Relaxed surfaces of MnCu7 (Fm-3m)

Miller indices refer to the conventional cell with roughly a = 7.3 Å. A slab's termination, or an adsorbate's site, needn't be the most stable one. Unless it was free, the lattice is the bulk crystal's, which may come from another functional.

A (111) slab (42 Cu and 6 Mn atoms), relaxed in r2SCAN with the first 16 atoms held:
48
Lattice="5.1125 0 0 0 8.899 0 0 0 24.7415" pbc="T T F"
Mn 0 0.088 11.325
Cu 2.556 0.088 11.325
Cu 1.278 2.312 11.325
Cu 3.834 2.312 11.325
Cu 0 4.537 11.325
Mn 2.556 4.537 11.325
Cu 1.278 6.762 11.325
Cu 3.834 6.762 11.325
Cu 1.278 0.844 13.417
Cu 3.834 0.844 13.417
Cu 0 3.069 13.417
Cu 2.556 3.069 13.417
Cu 1.278 5.293 13.417
Cu 3.834 5.293 13.417
Cu 0 7.518 13.417
Cu 2.556 7.518 13.417
Mn 0 3.037 6.927
Mn 2.556 7.486 6.927
Cu 1.281 0.813 7.234
Cu 3.831 0.813 7.234
Cu 2.556 3.027 7.239
Cu 1.275 5.262 7.234
Cu 3.838 5.262 7.234
Cu 0 7.476 7.239
Cu 0 1.586 9.231
Cu 1.259 3.777 9.235
Cu 3.854 3.777 9.235
Cu 2.556 6.036 9.231
Cu 1.298 8.226 9.235
Cu 3.815 8.226 9.235
Cu 2.556 1.562 9.284
Cu 0 6.012 9.284
Cu 0 1.607 15.482
Mn 2.556 1.602 15.543
Cu 1.273 3.82 15.486
Cu 3.84 3.82 15.486
Mn 0 6.051 15.543
Cu 2.556 6.057 15.482
Cu 1.283 8.27 15.486
Cu 3.829 8.27 15.486
Cu 0 0.125 17.503
Cu 2.556 4.574 17.503
Cu 2.556 0.112 17.581
Cu 1.271 2.351 17.585
Cu 3.842 2.351 17.585
Cu 0 4.562 17.581
Cu 1.286 6.8 17.585
Cu 3.827 6.8 17.585

A (100) slab (28 Cu and 4 Mn atoms, net moment 0.2 μB), relaxed in r2SCAN with the first 16 atoms held:
32
Lattice="5.1125 0 0 0 5.1125 0 0 0 27.0268" pbc="T T F"
Cu 1.278 1.278 10.782
Cu 3.834 1.278 10.782
Cu 1.278 3.834 10.782
Cu 3.834 3.834 10.782
Mn 0 0 12.603
Cu 2.556 0 12.603
Cu 0 2.556 12.603
Cu 2.556 2.556 12.603
Cu 1.278 1.278 14.424
Cu 3.834 1.278 14.424
Cu 1.278 3.834 14.424
Cu 3.834 3.834 14.424
Cu 0 0 16.245
Cu 2.556 0 16.245
Cu 0 2.556 16.245
Mn 2.556 2.556 16.245
Cu 1.268 1.268 7.204
Cu 3.844 1.268 7.204
Cu 1.268 3.844 7.204
Cu 3.844 3.844 7.204
Mn 2.556 2.556 8.929
Cu 0 0 8.967
Cu 2.556 0 8.964
Cu 0 2.556 8.964
Cu 1.26 1.26 18.062
Cu 3.853 1.26 18.062
Cu 1.26 3.853 18.062
Cu 3.853 3.853 18.062
Cu 2.556 0 19.751
Cu 0 2.556 19.751
Cu 2.556 2.556 19.777
Mn 0 0 20.067

A (211) slab (56 Cu and 8 Mn atoms, net moment 0.2 μB), relaxed in r2SCAN with the first 24 atoms held:
64
Lattice="5.1125 0 0 0 12.5541 0 0 0 25.4035" pbc="T T F"
Cu 0 2.113 10.848
Cu 2.556 2.113 10.848
Mn 0 8.39 10.848
Cu 2.556 8.39 10.848
Cu 1.278 4.211 11.589
Cu 3.834 4.211 11.589
Cu 1.278 10.488 11.589
Cu 3.834 10.488 11.589
Cu 0 0.031 12.331
Mn 2.556 0.031 12.331
Cu 0 6.308 12.331
Cu 2.556 6.308 12.331
Cu 1.278 2.129 13.073
Cu 3.834 2.129 13.073
Cu 1.278 8.406 13.073
Cu 3.834 8.406 13.073
Mn 0 4.226 13.814
Cu 2.556 4.226 13.814
Cu 0 10.503 13.814
Cu 2.556 10.503 13.814
Cu 1.278 0.047 14.556
Cu 3.834 0.047 14.556
Cu 1.278 6.324 14.556
Cu 3.834 6.324 14.556
Cu 1.274 4.245 7.274
Cu 3.838 4.245 7.274
Cu 1.304 10.46 7.328
Cu 3.808 10.46 7.328
Mn 0 0.06 7.675
Cu 2.556 6.302 7.919
Cu 0 6.268 7.989
Cu 2.556 12.536 7.96
Cu 1.287 2.081 8.596
Cu 3.825 2.081 8.596
Cu 1.285 8.348 8.595
Cu 3.828 8.348 8.595
Cu 0 4.146 9.401
Mn 2.556 4.188 9.369
Cu 2.556 10.436 9.433
Cu 0 10.474 9.387
Cu 1.256 0.03 10.093
Cu 3.856 0.03 10.093
Cu 1.283 6.296 10.136
Cu 3.829 6.296 10.136
Cu 0 2.111 15.294
Cu 2.556 2.135 15.253
Cu 0 8.407 15.292
Mn 2.556 8.428 15.328
Cu 1.309 4.256 16.011
Cu 3.804 4.256 16.011
Cu 1.26 10.561 15.983
Cu 3.853 10.561 15.983
Cu 2.556 0.092 16.768
Cu 0 6.296 16.792
Cu 2.556 6.304 16.778
Mn 0 0.037 17.033
Cu 1.311 2.179 17.442
Cu 3.801 2.179 17.442
Cu 1.284 8.307 17.507
Cu 3.828 8.307 17.507
Cu 2.556 10.412 18.013
Cu 0 4.145 18.051
Cu 0 10.271 18.081
Mn 2.556 4.284 18.363

A (311) slab (70 Cu and 10 Mn atoms), relaxed in r2SCAN with the first 32 atoms held:
80
Lattice="8.899 0 0 -3.0248 9.8071 0 0 0 24.0964" pbc="T T F"
Cu 2.981 2.212 10.412
Cu 7.43 2.212 10.412
Cu 2.225 4.664 10.412
Cu 6.674 4.664 10.412
Cu 1.469 7.116 10.412
Cu 5.918 7.116 10.412
Cu 0.712 9.568 10.412
Cu 5.162 9.568 10.412
Mn 1.512 0.427 11.503
Cu 5.962 0.427 11.503
Cu 0.756 2.878 11.503
Cu 5.206 2.878 11.503
Mn 0 5.33 11.503
Cu 4.45 5.33 11.503
Cu -0.756 7.782 11.503
Cu 3.693 7.782 11.503
Cu 3.737 1.093 12.594
Cu 8.187 1.093 12.594
Cu 2.981 3.545 12.594
Cu 7.43 3.545 12.594
Cu 2.225 5.997 12.594
Cu 6.674 5.997 12.594
Cu 1.469 8.448 12.594
Cu 5.918 8.448 12.594
Cu 1.512 1.759 13.684
Mn 5.962 1.759 13.684
Cu 0.756 4.211 13.684
Cu 5.206 4.211 13.684
Cu 0 6.663 13.684
Mn 4.45 6.663 13.684
Cu -0.756 9.115 13.684
Cu 3.693 9.115 13.684
Mn 0.04 2.677 7.038
Mn -1.472 7.58 7.038
Cu 0.71 0.198 7.337
Cu 5.179 0.206 7.265
Cu 4.421 2.649 7.266
Cu -0.803 5.102 7.337
Cu 3.666 5.109 7.265
Cu 2.909 7.553 7.266
Cu 2.957 0.865 8.22
Cu 7.424 0.896 8.204
Cu 2.218 3.324 8.225
Cu 6.677 3.311 8.199
Cu 1.444 5.768 8.22
Cu 5.911 5.799 8.204
Cu 0.706 8.227 8.225
Cu 5.165 8.214 8.199
Cu 0.759 1.577 9.323
Cu 5.219 1.55 9.335
Cu 0.017 3.973 9.323
Mn 4.467 4.003 9.318
Cu -0.754 6.48 9.323
Cu 3.706 6.454 9.335
Cu -1.496 8.876 9.323
Mn 2.954 8.907 9.318
Cu 3.691 2.425 14.743
Cu 2.949 4.846 14.74
Cu -1.498 4.869 14.722
Cu 2.178 7.328 14.743
Cu 1.437 9.749 14.74
Cu -3.01 9.772 14.722
Cu -0.695 2.431 14.758
Cu -2.208 7.335 14.758
Cu 2.227 0.629 15.844
Cu 0.715 5.532 15.844
Cu 6.738 0.66 15.871
Cu 5.986 3.097 15.868
Cu 5.226 5.563 15.871
Cu 4.473 8.001 15.868
Mn 1.563 3.11 16.095
Mn 0.05 8.013 16.095
Cu 4.475 1.298 16.742
Cu 2.962 6.202 16.742
Cu 0.003 1.261 16.8
Cu -0.774 3.772 16.803
Cu 3.878 3.799 16.798
Cu -1.509 6.164 16.8
Cu -2.286 8.675 16.803
Cu 2.365 8.703 16.798
